Relaxed surfaces of RbW2Sc3Ta2O16 (P2/c)

Miller indices refer to the conventional cell with roughly a = 20.9 Å, b = 5.8 Å, c = 5.1 Å, beta = 91.7°. A slab's termination, or an adsorbate's site, needn't be the most stable one. Unless it was free, the lattice is the bulk crystal's, which may come from another functional.

A (100) slab (32 O, 2 Rb, 6 Sc, 4 Ta and 4 W atoms), relaxed in r2SCAN:
48
Lattice="5.0918 0 0 0 5.7526 0 0 0 36.6492" pbc="T T F"
Rb 3.811 4.564 8.257
O 3.096 0.719 9.914
O 0.62 5.053 9.958
O 0.11 2.403 10.152
O 2.69 3.381 10.215
W 3.693 1.83 11.083
W 1.142 3.9 11.133
O 2.113 2.187 12.213
O 4.672 3.543 12.24
O 4.445 0.724 12.381
O 1.897 5.012 12.418
Sc 1.104 1.027 13.536
Sc 3.654 4.73 13.549
O 2.837 0.672 14.664
O 0.289 5.086 14.671
O 0.14 2.263 14.891
O 2.685 3.49 14.892
Ta 3.596 1.855 15.93
Ta 1.049 3.897 15.931
O 1.966 2.261 16.975
O 4.511 3.491 16.975
O 4.359 0.674 17.194
O 1.814 5.079 17.194
Sc 0.999 1.013 18.324
Sc 3.545 4.74 18.325
O 2.731 0.674 19.455
O 0.186 5.079 19.455
O 0.033 2.262 19.674
O 2.579 3.491 19.675
Ta 3.495 1.855 20.718
Ta 0.949 3.897 20.719
O 1.859 2.263 21.758
O 4.404 3.49 21.758
O 4.255 0.666 21.978
O 1.707 5.081 21.985
Sc 0.891 1.023 23.101
Sc 3.44 4.726 23.113
O 2.647 0.741 24.231
O 0.1 5.029 24.268
O 4.964 2.209 24.409
O 2.432 3.566 24.436
W 3.403 1.853 25.516
W 0.851 3.922 25.566
O 1.855 2.372 26.434
O 4.434 3.35 26.497
O 3.925 0.7 26.691
O 1.449 5.034 26.735
Rb 0.733 1.189 28.392

A (100) slab (64 O, 4 Rb, 12 Sc, 8 Ta and 8 W atoms), relaxed in r2SCAN with the first 50 atoms held:
96
Lattice="5.0918 0 0 0 5.7526 0 0 0 57.3984" pbc="T T F"
Sc 0.999 1.005 18.325
Sc 3.545 4.748 18.325
O 2.734 0.682 19.451
O 0.188 5.071 19.451
O 0.035 2.259 19.677
O 2.58 3.494 19.677
Ta 3.493 1.863 20.715
Ta 0.947 3.89 20.715
O 1.853 2.26 21.747
O 4.399 3.493 21.747
O 4.248 0.676 21.977
O 1.702 5.076 21.977
Sc 0.888 1.017 23.098
Sc 3.434 4.735 23.098
O 2.645 0.745 24.237
O 0.099 5.008 24.237
O 4.973 2.192 24.419
O 2.428 3.561 24.419
W 3.399 1.847 25.526
W 0.853 3.906 25.526
O 1.876 2.396 26.449
O 4.422 3.357 26.449
O 3.936 0.715 26.694
O 1.39 5.038 26.694
Rb 0.725 1.317 28.699
Rb 3.271 4.436 28.699
O 2.607 0.715 30.704
O 0.061 5.038 30.704
O 4.667 2.396 30.949
O 2.121 3.357 30.949
W 3.144 1.847 31.872
W 0.598 3.906 31.872
O 1.569 2.192 32.979
O 4.115 3.561 32.979
O 3.898 0.745 33.161
O 1.352 5.008 33.161
Sc 0.563 1.017 34.3
Sc 3.109 4.735 34.3
O 2.294 0.676 35.422
O 4.84 5.076 35.422
O 4.69 2.26 35.651
O 2.144 3.493 35.651
Ta 3.05 1.863 36.684
Ta 0.504 3.89 36.684
O 1.416 2.259 37.721
O 3.962 3.494 37.721
O 3.809 0.682 37.948
O 1.263 5.071 37.948
Sc 0.452 1.005 39.074
Sc 2.998 4.748 39.074
Rb 3.804 4.568 8.257
O 3.093 0.718 9.916
O 0.617 5.051 9.957
O 0.108 2.402 10.153
O 2.688 3.38 10.216
W 3.691 1.83 11.084
W 1.14 3.899 11.133
O 2.111 2.187 12.214
O 4.67 3.543 12.24
O 4.443 0.724 12.382
O 1.895 5.012 12.418
Sc 1.102 1.026 13.537
Sc 3.652 4.73 13.549
O 2.835 0.672 14.665
O 0.288 5.086 14.671
O 0.138 2.263 14.891
O 2.683 3.49 14.892
Ta 3.593 1.856 15.93
Ta 1.046 3.896 15.931
O 1.962 2.259 16.974
O 4.507 3.493 16.975
O 4.358 0.675 17.194
O 1.813 5.078 17.194
O 2.184 0.675 40.204
O 4.731 5.078 40.205
O 4.581 2.26 40.424
O 2.035 3.493 40.424
Ta 2.951 1.857 41.467
Ta 0.404 3.896 41.468
O 1.314 2.263 42.507
O 3.859 3.49 42.507
O 3.709 0.667 42.727
O 1.162 5.081 42.734
Sc 0.345 1.023 43.849
Sc 2.895 4.726 43.862
O 2.102 0.741 44.981
O 4.646 5.029 45.017
O 4.418 2.209 45.158
O 1.886 3.566 45.185
W 2.857 1.853 46.265
W 0.306 3.923 46.314
O 1.309 2.372 47.183
O 3.889 3.351 47.246
O 3.38 0.702 47.441
O 0.904 5.035 47.482
Rb 0.192 1.185 49.142
